Relaxed point defects in TbPdGe (Imm2)

Each is one defect in a periodic cell, named by the atoms that it adds and removes. Nearby atoms may have rearranged, and its site needn't be the most stable one. Unless it was free, the lattice is the bulk crystal's, which may come from another functional.

One interstitial H atom (Ge12HPd12Tb12), relaxed in r2SCAN with the lattice free:
37
Lattice="-8.7588 0 0.0084 2.1933 10.5827 -3.7988 8.7733 21.1654 -15.1952" pbc="T T T"
Ge 2.205 26.131 -16.084
Ge 6.598 26.152 -16.084
Tb 4.393 21.167 -15.19
Tb 0.025 24.685 -14.575
Tb 4.398 24.69 -14.612
Ge 2.202 19.812 -13.653
Ge 6.587 19.812 -13.658
Ge 2.202 22.522 -13.653
Ge 6.587 22.522 -13.658
Pd 0.017 19.64 -12.383
Pd 4.396 19.593 -12.398
Tb -2.156 17.629 -11.331
Tb 2.182 17.622 -11.341
Pd 0.016 16.165 -9.776
Pd 4.39 16.172 -9.788
Pd -2.177 12.112 -8.584
Pd 2.202 12.159 -8.599
Ge -2.181 16.204 -8.486
Ge 2.211 16.182 -8.487
Tb -4.35 14.123 -7.533
Tb -0.012 14.129 -7.542
Tb -4.398 10.585 -6.95
Tb 0.043 10.585 -6.955
Ge 2.197 8.535 -6.055
Ge -2.18 8.676 -6.061
H 2.199 10.585 -6.054
Ge -2.18 12.493 -6.061
Ge 2.197 12.634 -6.055
Pd -4.375 8.387 -4.754
Pd 0.015 8.377 -4.756
Tb 2.197 10.585 -3.825
Tb -6.555 7.067 -3.179
Tb -2.182 7.062 -3.215
Pd -4.371 5.004 -2.178
Pd 0.003 4.997 -2.191
Pd -6.569 2.2 -0.956
Pd -2.178 2.209 -0.957

One Pd vacancy (Ge24Pd23Tb24), relaxed in r2SCAN:
71
Lattice="-2.1936 10.553 3.7929 -8.7743 0 -7.5859 -6.5807 -10.553 3.7929" pbc="T T T"
Pd -8.773 -1.532 -4.774
Pd -8.775 1.54 -4.763
Ge -13.159 -5.591 -4.663
Tb -10.966 -3.542 -3.727
Tb -10.894 3.543 -3.664
Tb -6.653 3.542 -3.664
Tb -10.988 -0.014 -3.19
Tb -6.556 -0.011 -3.197
Tb -11.002 7.071 -3.198
Tb -15.356 -7.02 -3.143
Ge -13.16 -9.176 -2.253
Ge -8.765 -1.929 -2.254
Ge -13.158 1.96 -2.252
Ge -4.393 1.953 -2.251
Ge -8.778 9.185 -2.268
Pd -13.158 -4.954 -2.162
Pd -8.767 -4.997 -2.178
Ge -13.167 -1.943 -2.246
Ge -8.775 1.779 -2.237
Pd -13.159 4.945 -2.171
Pd -10.97 -9.009 -0.978
Pd -10.953 -2.211 -0.963
Pd -6.587 -2.237 -0.971
Pd -10.952 2.223 -0.966
Pd -6.596 2.218 -0.968
Ge -10.957 -4.972 -0.883
Ge -6.582 -4.968 -0.877
Ge -15.355 -4.941 -0.852
Pd -15.356 -2.21 -0.937
Pd -15.355 2.222 -0.95
Ge -10.92 5.001 -0.911
Ge -6.627 4.998 -0.911
Tb -13.161 0.013 0.004
Tb -8.773 -0.02 0.031
Tb -4.389 0.003 0.002
Tb -0.004 0.02 0.007
Tb -8.774 7.007 0.035
Tb -8.773 -7.026 0.062
Tb -4.394 7.011 0.072
Tb -13.125 -3.487 0.595
Tb -8.776 -3.523 0.615
Tb -4.387 -3.517 0.609
Tb -13.142 3.521 0.611
Tb -8.77 3.502 0.56
Tb -4.403 3.519 0.61
Ge -10.97 -1.363 1.535
Ge -6.579 -1.372 1.528
Ge -2.198 -1.352 1.533
Ge -10.969 1.36 1.534
Ge -6.58 1.355 1.533
Ge -2.201 1.377 1.544
Ge -6.587 8.614 1.54
Pd -10.97 -5.6 1.623
Pd -6.58 -5.614 1.631
Pd -6.584 5.562 1.618
Pd -2.197 5.605 1.631
Pd -8.776 -8.334 2.84
Pd -13.166 -1.537 2.806
Pd -8.774 -1.537 2.816
Pd -4.392 -1.533 2.811
Pd -8.773 1.534 2.811
Pd -4.39 1.543 2.815
Pd -4.394 8.351 2.839
Ge -8.776 -5.593 2.925
Ge -4.393 5.582 2.914
Tb -6.582 -3.533 3.848
Tb -6.585 3.53 3.848
Tb -10.971 0 4.404
Tb -6.578 -0.001 4.41
Ge -8.774 -1.941 5.339
Ge -8.774 1.953 5.338
